Relaxed structures from a DFT study of Si2 adsorbed on Ru(0001)

They can include metastable forms and reference structures, such as a clean host or a free molecule. Learned potentials proposed many of the starting structures, and made any amorphous part.

A slab (Ru64Si2), relaxed in rev-vdW-DF2 with the first 32 atoms held:
66
Lattice="10.8425 0 0 -5.4212 9.3898 0 0 0 22.5" pbc="T T F"
Ru 0 1.565 6
Ru 2.711 1.565 6
Ru 5.421 1.565 6
Ru 8.132 1.565 6
Ru -1.355 3.912 6
Ru 1.355 3.912 6
Ru 4.066 3.912 6
Ru 6.777 3.912 6
Ru -2.711 6.26 6
Ru 0 6.26 6
Ru 2.711 6.26 6
Ru 5.421 6.26 6
Ru -4.066 8.607 6
Ru -1.355 8.607 6
Ru 1.355 8.607 6
Ru 4.066 8.607 6
Ru 1.355 0.783 8.138
Ru 4.066 0.783 8.138
Ru 6.777 0.783 8.138
Ru 9.487 0.783 8.138
Ru 0 3.13 8.138
Ru 2.711 3.13 8.138
Ru 5.421 3.13 8.138
Ru 8.132 3.13 8.138
Ru -1.355 5.477 8.138
Ru 1.355 5.477 8.138
Ru 4.066 5.477 8.138
Ru 6.777 5.477 8.138
Ru -2.711 7.825 8.138
Ru 0 7.825 8.138
Ru 2.711 7.825 8.138
Ru 5.421 7.825 8.138
Ru -1.362 8.611 10.245
Ru 0.011 1.559 10.288
Ru 2.715 1.563 10.274
Ru 5.429 1.554 10.271
Ru 8.138 1.553 10.27
Ru -1.342 3.913 10.27
Ru 1.353 3.901 10.265
Ru 4.071 3.909 10.272
Ru 6.784 3.908 10.269
Ru 0.008 6.247 10.263
Ru -2.697 6.259 10.271
Ru 2.711 6.26 10.269
Ru 5.427 6.257 10.272
Ru -4.062 8.605 10.274
Ru 1.37 8.607 10.263
Ru 4.074 8.615 10.265
Ru 1.367 0.776 12.334
Ru 4.054 0.781 12.329
Ru 9.507 0.795 12.336
Ru -0.001 3.107 12.336
Ru 2.717 3.136 12.329
Ru 5.43 3.126 12.331
Ru 8.137 3.127 12.332
Ru 4.076 5.472 12.342
Ru 6.785 5.472 12.331
Ru -2.715 7.837 12.329
Ru 5.419 7.817 12.329
Ru -0.05 7.854 12.338
Ru 6.77 0.853 12.4
Ru -1.419 5.448 12.4
Ru 1.44 5.422 12.386
Ru 2.801 7.779 12.386
Si 0.041 6.258 14.14
Si 1.377 8.573 14.14

A slab (Ru64Si2), relaxed in rev-vdW-DF2 with the first 32 atoms held:
66
Lattice="10.8425 0 0 -5.4212 9.3898 0 0 0 22.5" pbc="T T F"
Ru 0 1.565 6
Ru 2.711 1.565 6
Ru 5.421 1.565 6
Ru 8.132 1.565 6
Ru -1.355 3.912 6
Ru 1.355 3.912 6
Ru 4.066 3.912 6
Ru 6.777 3.912 6
Ru -2.711 6.26 6
Ru 0 6.26 6
Ru 2.711 6.26 6
Ru 5.421 6.26 6
Ru -4.066 8.607 6
Ru -1.355 8.607 6
Ru 1.355 8.607 6
Ru 4.066 8.607 6
Ru 1.355 0.783 8.138
Ru 4.066 0.783 8.138
Ru 6.777 0.783 8.138
Ru 9.487 0.783 8.138
Ru 0 3.13 8.138
Ru 2.711 3.13 8.138
Ru 5.421 3.13 8.138
Ru 8.132 3.13 8.138
Ru -1.355 5.477 8.138
Ru 1.355 5.477 8.138
Ru 4.066 5.477 8.138
Ru 6.777 5.477 8.138
Ru -2.711 7.825 8.138
Ru 0 7.825 8.138
Ru 2.711 7.825 8.138
Ru 5.421 7.825 8.138
Ru 1.36 3.895 10.248
Ru 0.005 1.558 10.273
Ru 2.72 1.557 10.274
Ru 5.428 1.557 10.271
Ru 8.137 1.56 10.271
Ru -1.343 3.912 10.267
Ru 4.066 3.91 10.267
Ru 6.783 3.908 10.268
Ru -2.693 6.26 10.271
Ru 0 6.261 10.266
Ru 2.726 6.261 10.268
Ru 5.42 6.261 10.271
Ru -4.059 8.608 10.287
Ru -1.361 8.6 10.261
Ru 1.364 8.598 10.265
Ru 4.083 8.6 10.263
Ru 1.361 0.791 12.334
Ru 4.074 0.782 12.33
Ru 6.782 0.79 12.342
Ru 9.485 0.782 12.33
Ru 0.005 3.11 12.328
Ru 2.709 3.112 12.329
Ru 5.423 3.133 12.332
Ru 8.135 3.132 12.333
Ru 1.355 5.415 12.348
Ru 6.779 5.482 12.331
Ru -2.728 7.824 12.337
Ru 5.446 7.825 12.336
Ru -1.411 5.424 12.4
Ru 4.125 5.426 12.397
Ru 0.001 7.925 12.385
Ru 2.719 7.923 12.387
Si 0.004 6.304 14.136
Si 2.714 6.295 14.136
